Relaxed structures from a DFT study of Ga on Al's site at the superlattice intrinsic stacking fault on (111) in Al3Sc (Pm-3m)

They can include metastable forms and reference structures, such as a clean host or a free molecule. Learned potentials proposed many of the starting structures, and made any amorphous part.

A guest at one site (Al89GaSc30), relaxed in r2SCAN:
120
Lattice="8.6692 -5.0052 0 0 10.0104 0 -2.8897 -1.6684 23.5511" pbc="T T T"
Sc 5.781 -3.332 1.212
Al 1.447 -0.829 1.212
Al 4.337 -0.83 1.21
Al 7.226 -0.83 1.211
Al 0.002 1.673 1.211
Sc 2.892 1.673 1.212
Al 5.782 1.672 1.211
Al 1.447 4.176 1.21
Al 4.336 4.176 1.211
Al 7.227 4.175 1.21
Sc 0.002 6.678 1.212
Al 2.892 6.678 1.212
Al 7.228 -4.168 3.574
Sc 2.892 -1.664 3.572
Al 5.781 -1.662 3.574
Al 1.446 0.838 3.573
Al 4.338 0.838 3.575
Al 7.225 0.838 3.573
Sc 0.002 3.341 3.57
Al 2.891 3.344 3.574
Sc 5.781 3.341 3.57
Al 1.448 5.843 3.575
Al 4.336 5.844 3.573
Al 0.002 8.348 3.574
Al 4.334 -2.496 5.937
Al 7.229 -2.496 5.933
Sc 0.003 0.004 5.947
Al 2.892 0.003 5.937
Sc 5.781 0.004 5.948
Al 1.446 2.509 5.934
Al 4.339 2.509 5.933
Al 7.225 2.508 5.934
Al 0.002 5.008 5.935
Sc 2.892 5.011 5.948
Al 5.782 5.008 5.934
Al 1.449 7.514 5.935
Sc 5.785 -3.331 8.294
Al 1.457 -0.833 8.296
Al 4.328 -0.834 8.299
Al 7.235 -0.832 8.289
Al 0.004 1.685 8.285
Sc 2.894 1.676 8.295
Al 5.782 1.68 8.289
Al 1.442 4.174 8.292
Al 4.345 4.173 8.289
Al 7.218 4.171 8.288
Sc 0.003 6.679 8.295
Al 2.893 6.69 8.296
Al 7.294 -4.206 10.629
Al 5.782 -1.582 10.63
Al 1.369 0.802 10.624
Al 4.409 0.796 10.635
Al 7.159 0.797 10.636
Al 2.894 3.423 10.635
Al 1.52 5.803 10.635
Al 4.267 5.803 10.632
Al -0.006 8.434 10.623
Sc 2.884 -1.658 10.681
Sc 0.005 3.34 10.653
Sc 5.785 3.341 10.653
Al 2.904 -3.437 12.98
Sc 5.78 -3.332 12.958
Al -1.379 -0.785 12.979
Ga 1.355 -0.775 12.987
Al 4.433 -0.787 12.979
Al -0.004 1.596 12.98
Al 5.789 1.592 12.981
Sc 2.886 1.652 12.957
Al -1.505 4.222 12.981
Al 1.52 4.211 12.979
Al 4.267 4.208 12.98
Sc 0.017 6.694 12.957
Al 4.345 -4.163 15.32
Al -0.005 -1.675 15.333
Sc 2.884 -1.661 15.289
Al 5.781 -1.673 15.323
Al -1.452 0.843 15.323
Al 1.453 0.849 15.33
Al 4.329 0.84 15.319
Sc 0.003 3.339 15.317
Al 2.893 3.331 15.319
Sc 5.782 3.339 15.317
Al -1.433 5.847 15.317
Al 1.441 5.848 15.319
Al 5.782 -4.998 17.676
Al 1.449 -2.498 17.673
Al 4.337 -2.497 17.669
Sc 0.003 0.005 17.665
Al 2.894 0.004 17.672
Sc 5.783 0.005 17.664
Al -1.445 2.506 17.677
Al 1.451 2.507 17.677
Al 4.335 2.504 17.676
Al 0.004 5.014 17.674
Sc 2.894 5.009 17.664
Al -1.44 7.511 17.677
Al 2.893 -3.333 20.035
Sc 5.782 -3.331 20.039
Al -1.441 -0.829 20.038
Al 1.447 -0.829 20.035
Al 4.339 -0.829 20.036
Al 0.004 1.672 20.037
Sc 2.894 1.673 20.04
Al 5.783 1.671 20.037
Al -1.443 4.177 20.036
Al 1.45 4.177 20.039
Al 4.336 4.177 20.036
Sc 0.004 6.679 20.04
Al 4.338 -4.166 22.4
Al 0.003 -1.663 22.399
Sc 2.893 -1.663 22.397
Al 5.783 -1.663 22.399
Al -1.442 0.839 22.399
Al 1.448 0.839 22.4
Al 4.338 0.839 22.399
Sc 0.004 3.342 22.398
Al 2.893 3.342 22.399
Sc 5.783 3.342 22.398
Al -1.441 5.844 22.401
Al 1.448 5.844 22.399

A guest at one site (Al89GaSc30), relaxed in r2SCAN:
120
Lattice="8.6692 -5.0052 0 0 10.0104 0 -2.8897 -1.6684 23.5511" pbc="T T T"
Sc 5.781 -3.332 1.211
Al 1.447 -0.829 1.211
Al 4.337 -0.83 1.21
Al 7.226 -0.829 1.211
Al 0.002 1.673 1.211
Sc 2.891 1.673 1.212
Al 5.781 1.672 1.211
Al 1.447 4.176 1.209
Al 4.336 4.176 1.211
Al 7.226 4.176 1.21
Sc 0.002 6.678 1.211
Al 2.892 6.678 1.211
Al 7.228 -4.168 3.573
Sc 2.892 -1.664 3.57
Al 5.782 -1.662 3.573
Al 1.446 0.838 3.572
Al 4.338 0.838 3.573
Al 7.226 0.838 3.571
Sc 0.002 3.341 3.569
Al 2.892 3.343 3.573
Sc 5.782 3.341 3.57
Al 1.449 5.842 3.573
Al 4.336 5.843 3.572
Al 0.002 8.349 3.573
Al 4.336 -2.497 5.934
Al 7.23 -2.497 5.932
Sc 0.003 0.004 5.946
Al 2.893 0.002 5.934
Sc 5.783 0.004 5.945
Al 1.446 2.508 5.934
Al 4.34 2.508 5.933
Al 7.226 2.508 5.934
Al 0.003 5.007 5.933
Sc 2.893 5.009 5.946
Al 5.783 5.008 5.934
Al 1.45 7.513 5.933
Sc 5.785 -3.332 8.293
Al 1.458 -0.833 8.288
Al 4.331 -0.834 8.29
Al 7.237 -0.833 8.287
Al 0.006 1.682 8.288
Sc 2.895 1.674 8.295
Al 5.785 1.682 8.287
Al 1.442 4.171 8.291
Al 4.347 4.172 8.288
Al 7.222 4.171 8.29
Sc 0.007 6.68 8.294
Al 2.895 6.687 8.288
Al 7.3 -4.208 10.63
Al 5.783 -1.583 10.627
Al 1.38 0.799 10.636
Al 4.409 0.797 10.634
Al 7.159 0.798 10.629
Al 2.893 3.421 10.635
Al 1.52 5.801 10.631
Al 4.267 5.801 10.632
Al 0.004 8.431 10.631
Sc 2.895 -1.665 10.655
Sc 0.003 3.342 10.654
Sc 5.785 3.341 10.654
Al 2.893 -3.415 12.984
Sc 5.781 -3.332 12.957
Al -1.372 -0.789 12.982
Al 1.378 -0.787 12.983
Al 4.416 -0.791 12.972
Al 0.005 1.59 12.98
Al 5.789 1.586 12.973
Sc 2.901 1.668 12.972
Al -1.512 4.217 12.98
Al 1.52 4.215 12.979
Al 4.267 4.216 12.983
Sc 0.002 6.678 12.957
Al 4.344 -4.162 15.321
Al 0.001 -1.673 15.324
Sc 2.899 -1.65 15.317
Al 5.788 -1.683 15.322
Al -1.454 0.837 15.323
Al 1.441 0.843 15.323
Ga 4.319 0.847 15.334
Sc 0 3.34 15.318
Al 2.883 3.344 15.326
Sc 5.771 3.325 15.317
Al -1.423 5.846 15.319
Al 1.442 5.852 15.323
Al 5.781 -4.998 17.674
Al 1.445 -2.499 17.676
Al 4.338 -2.496 17.675
Sc 0.001 0.004 17.666
Al 2.884 0.004 17.688
Sc 5.773 0.01 17.652
Al -1.445 2.508 17.679
Al 1.447 2.508 17.678
Al 4.333 2.515 17.69
Al 0 5.012 17.678
Sc 2.892 5.012 17.666
Al -1.443 7.511 17.675
Al 2.893 -3.332 20.036
Sc 5.782 -3.331 20.04
Al -1.443 -0.829 20.037
Al 1.445 -0.828 20.038
Al 4.339 -0.828 20.037
Al 0.002 1.673 20.037
Sc 2.892 1.674 20.041
Al 5.782 1.671 20.035
Al -1.447 4.179 20.033
Al 1.447 4.177 20.038
Al 4.335 4.179 20.038
Sc 0.002 6.679 20.04
Al 4.337 -4.165 22.401
Al 0.002 -1.663 22.399
Sc 2.893 -1.663 22.398
Al 5.782 -1.662 22.398
Al -1.442 0.84 22.399
Al 1.447 0.84 22.4
Al 4.338 0.839 22.399
Sc 0.002 3.343 22.398
Al 2.892 3.343 22.399
Sc 5.783 3.342 22.398
Al -1.443 5.845 22.4
Al 1.447 5.845 22.399

A guest at one site (Al89GaSc30), relaxed in r2SCAN:
120
Lattice="8.6692 -5.0052 0 0 10.0104 0 -2.8897 -1.6684 23.5511" pbc="T T T"
Sc 5.781 -3.333 1.212
Al 1.446 -0.829 1.21
Al 4.337 -0.829 1.21
Al 7.226 -0.829 1.21
Al 0.002 1.672 1.211
Sc 2.892 1.673 1.211
Al 5.781 1.673 1.21
Al 1.447 4.175 1.209
Al 4.337 4.176 1.21
Al 7.226 4.175 1.209
Sc 0.001 6.678 1.211
Al 2.892 6.678 1.211
Al 7.228 -4.168 3.573
Sc 2.892 -1.664 3.569
Al 5.781 -1.662 3.573
Al 1.446 0.838 3.572
Al 4.339 0.837 3.573
Al 7.226 0.838 3.571
Sc 0.002 3.341 3.569
Al 2.892 3.343 3.573
Sc 5.781 3.341 3.569
Al 1.448 5.843 3.573
Al 4.336 5.844 3.572
Al 0.002 8.349 3.573
Al 4.336 -2.497 5.934
Al 7.229 -2.497 5.932
Sc 0.003 0.005 5.945
Al 2.893 0.003 5.934
Sc 5.782 0.005 5.945
Al 1.446 2.508 5.934
Al 4.339 2.508 5.932
Al 7.225 2.508 5.934
Al 0.003 5.008 5.933
Sc 2.892 5.01 5.946
Al 5.782 5.008 5.934
Al 1.449 7.514 5.932
Sc 5.785 -3.331 8.294
Al 1.457 -0.833 8.288
Al 4.331 -0.833 8.291
Al 7.236 -0.832 8.288
Al 0.005 1.682 8.288
Sc 2.895 1.675 8.294
Al 5.785 1.682 8.288
Al 1.442 4.172 8.291
Al 4.347 4.173 8.288
Al 7.221 4.172 8.291
Sc 0.005 6.68 8.294
Al 2.895 6.688 8.288
Al 7.299 -4.208 10.631
Al 5.782 -1.581 10.631
Al 1.377 0.798 10.632
Al 4.41 0.797 10.631
Al 7.157 0.798 10.633
Al 2.892 3.424 10.631
Al 1.519 5.802 10.631
Al 4.266 5.803 10.633
Al 0.002 8.43 10.631
Sc 2.894 -1.663 10.655
Sc 0.003 3.342 10.654
Sc 5.783 3.342 10.655
Al 2.892 -3.416 12.982
Sc 5.781 -3.333 12.959
Al -1.371 -0.788 12.981
Al 1.377 -0.788 12.981
Al 4.409 -0.789 12.98
Al 0.003 1.593 12.983
Al 5.784 1.589 12.981
Sc 2.892 1.672 12.957
Al -1.51 4.216 12.985
Al 1.516 4.215 12.981
Al 4.267 4.217 12.981
Sc 0.002 6.678 12.959
Al 4.344 -4.163 15.324
Al 0.001 -1.673 15.327
Sc 2.89 -1.666 15.317
Al 5.782 -1.674 15.324
Al -1.45 0.843 15.326
Al 1.456 0.836 15.311
Al 4.33 0.841 15.323
Sc 0.008 3.335 15.334
Al 2.898 3.334 15.314
Sc 5.78 3.341 15.318
Al -1.435 5.846 15.321
Al 1.438 5.845 15.326
Al 5.782 -4.999 17.678
Al 1.446 -2.499 17.679
Al 4.336 -2.504 17.677
Sc 0.011 0.02 17.666
Al 2.899 -0.004 17.675
Sc 5.782 0.005 17.665
Al -1.457 2.507 17.681
Ga 1.45 2.506 17.675
Al 4.347 2.505 17.677
Al -0.005 5.023 17.68
Sc 2.884 4.995 17.666
Al -1.438 7.517 17.678
Al 2.893 -3.334 20.035
Sc 5.782 -3.332 20.041
Al -1.441 -0.828 20.036
Al 1.446 -0.826 20.036
Al 4.337 -0.827 20.039
Al -0.003 1.67 20.046
Sc 2.885 1.678 20.027
Al 5.78 1.672 20.037
Al -1.445 4.178 20.038
Al 1.447 4.183 20.048
Al 4.334 4.176 20.036
Sc 0.003 6.68 20.041
Al 4.337 -4.167 22.399
Al 0.003 -1.661 22.398
Sc 2.893 -1.663 22.398
Al 5.782 -1.662 22.399
Al -1.442 0.839 22.4
Al 1.449 0.84 22.399
Al 4.336 0.841 22.395
Sc 0.003 3.342 22.399
Al 2.893 3.341 22.397
Sc 5.783 3.342 22.398
Al -1.443 5.845 22.4
Al 1.448 5.845 22.4

A guest at one site (Al89GaSc30), relaxed in r2SCAN:
120
Lattice="8.6692 -5.0052 0 0 10.0104 0 -2.8897 -1.6684 23.5511" pbc="T T T"
Sc 5.781 -3.332 1.211
Al 1.446 -0.83 1.211
Al 4.338 -0.829 1.208
Al 7.224 -0.828 1.206
Al 0.001 1.673 1.211
Sc 2.891 1.673 1.212
Al 5.781 1.671 1.209
Al 1.446 4.176 1.209
Al 4.336 4.177 1.211
Al 7.225 4.175 1.208
Sc 0.001 6.678 1.211
Al 2.892 6.679 1.21
Al 7.228 -4.167 3.573
Sc 2.892 -1.664 3.569
Al 5.781 -1.662 3.572
Al 1.445 0.838 3.571
Al 4.338 0.838 3.572
Al 7.225 0.838 3.571
Sc 0.001 3.342 3.568
Al 2.891 3.344 3.573
Sc 5.781 3.341 3.569
Al 1.448 5.843 3.573
Al 4.336 5.844 3.572
Al 0.001 8.348 3.573
Al 4.335 -2.497 5.933
Al 7.229 -2.497 5.932
Sc 0.002 0.005 5.945
Al 2.892 0.003 5.933
Sc 5.782 0.005 5.945
Al 1.445 2.509 5.933
Al 4.339 2.509 5.932
Al 7.225 2.509 5.933
Al 0.002 5.008 5.933
Sc 2.892 5.01 5.945
Al 5.782 5.008 5.934
Al 1.449 7.514 5.932
Sc 5.785 -3.33 8.293
Al 1.456 -0.832 8.287
Al 4.331 -0.833 8.29
Al 7.236 -0.832 8.287
Al 0.004 1.683 8.287
Sc 2.895 1.675 8.293
Al 5.784 1.682 8.287
Al 1.441 4.172 8.29
Al 4.346 4.173 8.287
Al 7.22 4.172 8.29
Sc 0.005 6.68 8.293
Al 2.894 6.688 8.287
Al 7.298 -4.208 10.631
Al 5.782 -1.582 10.631
Al 1.377 0.798 10.632
Al 4.409 0.797 10.63
Al 7.157 0.798 10.632
Al 2.892 3.424 10.63
Al 1.519 5.802 10.631
Al 4.267 5.804 10.632
Al 0.002 8.429 10.631
Sc 2.893 -1.663 10.654
Sc 0.003 3.342 10.654
Sc 5.783 3.342 10.654
Al 2.893 -3.415 12.981
Sc 5.783 -3.333 12.959
Al -1.371 -0.789 12.98
Al 1.377 -0.788 12.982
Al 4.408 -0.789 12.98
Al 0.004 1.59 12.982
Al 5.783 1.59 12.981
Sc 2.892 1.673 12.958
Al -1.513 4.217 12.982
Al 1.519 4.216 12.979
Al 4.267 4.217 12.982
Sc 0.002 6.678 12.958
Al 4.345 -4.163 15.321
Al 0.001 -1.672 15.326
Sc 2.891 -1.665 15.318
Al 5.781 -1.673 15.324
Al -1.448 0.841 15.328
Al 1.453 0.842 15.323
Al 4.329 0.842 15.324
Sc 0 3.34 15.318
Al 2.891 3.331 15.325
Sc 5.78 3.34 15.319
Al -1.435 5.849 15.322
Al 1.439 5.847 15.324
Al 5.784 -4.999 17.678
Al 1.447 -2.505 17.67
Al 4.341 -2.5 17.677
Sc 0.011 0 17.68
Al 2.899 0.009 17.668
Sc 5.783 0.005 17.666
Al -1.443 2.505 17.679
Al 1.449 2.504 17.679
Al 4.336 2.506 17.682
Al 0.003 5.012 17.68
Sc 2.893 5.009 17.665
Al -1.439 7.513 17.679
Al 2.9 -3.344 20.036
Sc 5.783 -3.332 20.041
Al -1.453 -0.828 20.041
Ga 1.446 -0.827 20.038
Al 4.351 -0.83 20.037
Al -0.004 1.681 20.039
Sc 2.885 1.659 20.041
Al 5.783 1.672 20.037
Al -1.441 4.182 20.038
Al 1.449 4.176 20.039
Al 4.333 4.172 20.038
Sc 0.012 6.694 20.041
Al 4.336 -4.164 22.401
Al -0.003 -1.665 22.409
Sc 2.885 -1.659 22.385
Al 5.78 -1.662 22.4
Al -1.443 0.84 22.4
Al 1.446 0.846 22.411
Al 4.336 0.838 22.398
Sc 0.003 3.343 22.399
Al 2.893 3.342 22.397
Sc 5.782 3.342 22.399
Al -1.442 5.844 22.398
Al 1.448 5.846 22.398

A guest at one site (Al89GaSc30), relaxed in r2SCAN:
120
Lattice="8.6692 -5.0052 0 0 10.0104 0 -2.8897 -1.6684 23.5511" pbc="T T T"
Sc 5.781 -3.332 1.212
Al 1.445 -0.831 1.209
Al 4.336 -0.83 1.207
Al 7.226 -0.827 1.209
Al 0.002 1.673 1.208
Sc 2.891 1.672 1.212
Al 5.775 1.67 1.221
Al 1.446 4.177 1.21
Al 4.334 4.177 1.212
Al 7.225 4.182 1.22
Sc -0.006 6.682 1.198
Al 2.89 6.678 1.211
Al 7.228 -4.167 3.573
Sc 2.891 -1.664 3.569
Al 5.781 -1.661 3.572
Al 1.445 0.838 3.57
Al 4.337 0.837 3.573
Al 7.227 0.839 3.57
Sc 0.002 3.341 3.569
Al 2.89 3.344 3.573
Sc 5.781 3.341 3.57
Al 1.446 5.844 3.569
Al 4.335 5.844 3.571
Al 0.002 8.347 3.571
Al 4.335 -2.497 5.933
Al 7.229 -2.496 5.932
Sc 0.002 0.005 5.945
Al 2.892 0.003 5.933
Sc 5.782 0.005 5.945
Al 1.445 2.509 5.933
Al 4.338 2.508 5.932
Al 7.225 2.509 5.933
Al 0.002 5.008 5.933
Sc 2.891 5.01 5.944
Al 5.782 5.008 5.933
Al 1.449 7.514 5.931
Sc 5.785 -3.33 8.293
Al 1.456 -0.832 8.287
Al 4.331 -0.833 8.29
Al 7.236 -0.832 8.287
Al 0.004 1.683 8.287
Sc 2.895 1.675 8.293
Al 5.784 1.682 8.287
Al 1.441 4.172 8.29
Al 4.346 4.173 8.287
Al 7.22 4.172 8.29
Sc 0.005 6.68 8.293
Al 2.894 6.688 8.287
Al 7.298 -4.208 10.63
Al 5.782 -1.581 10.63
Al 1.377 0.798 10.632
Al 4.408 0.797 10.63
Al 7.157 0.798 10.632
Al 2.892 3.424 10.63
Al 1.519 5.802 10.63
Al 4.267 5.803 10.632
Al 0.002 8.429 10.63
Sc 2.893 -1.663 10.653
Sc 0.003 3.342 10.653
Sc 5.783 3.342 10.653
Al 2.893 -3.415 12.981
Sc 5.782 -3.332 12.958
Al -1.371 -0.789 12.979
Al 1.377 -0.788 12.981
Al 4.408 -0.789 12.98
Al 0.003 1.591 12.981
Al 5.783 1.59 12.981
Sc 2.892 1.673 12.958
Al -1.513 4.217 12.981
Al 1.518 4.216 12.98
Al 4.266 4.217 12.981
Sc 0.002 6.678 12.958
Al 4.344 -4.163 15.321
Al 0.001 -1.673 15.324
Sc 2.89 -1.665 15.318
Al 5.781 -1.673 15.324
Al -1.451 0.842 15.324
Al 1.455 0.843 15.322
Al 4.328 0.842 15.325
Sc 0.001 3.34 15.319
Al 2.891 3.332 15.325
Sc 5.78 3.34 15.318
Al -1.435 5.848 15.322
Al 1.439 5.847 15.324
Al 5.782 -5 17.679
Al 1.447 -2.498 17.68
Al 4.339 -2.5 17.677
Sc 0.003 0.005 17.667
Al 2.893 0.008 17.68
Sc 5.783 0.005 17.666
Al -1.443 2.506 17.679
Al 1.452 2.505 17.682
Al 4.334 2.505 17.681
Al 0.004 5.011 17.678
Sc 2.893 5.01 17.667
Al -1.439 7.512 17.678
Al 2.893 -3.334 20.04
Sc 5.783 -3.332 20.041
Al -1.44 -0.829 20.042
Al 1.448 -0.827 20.04
Al 4.34 -0.835 20.029
Al 0.006 1.671 20.038
Al 5.79 1.673 20.028
Al -1.441 4.176 20.037
Al 1.45 4.175 20.039
Al 4.336 4.175 20.04
Sc 0.004 6.679 20.041
Sc 2.901 1.669 20.055
Al 4.338 -4.166 22.401
Al 0.003 -1.663 22.4
Al 5.789 -1.673 22.398
Sc 2.901 -1.649 22.399
Al -1.444 0.834 22.4
Al 1.436 0.84 22.403
Ga 4.338 0.839 22.4
Sc 0.003 3.342 22.399
Sc 5.775 3.328 22.399
Al 2.886 3.352 22.402
Al -1.43 5.843 22.399
Al 1.451 5.849 22.4
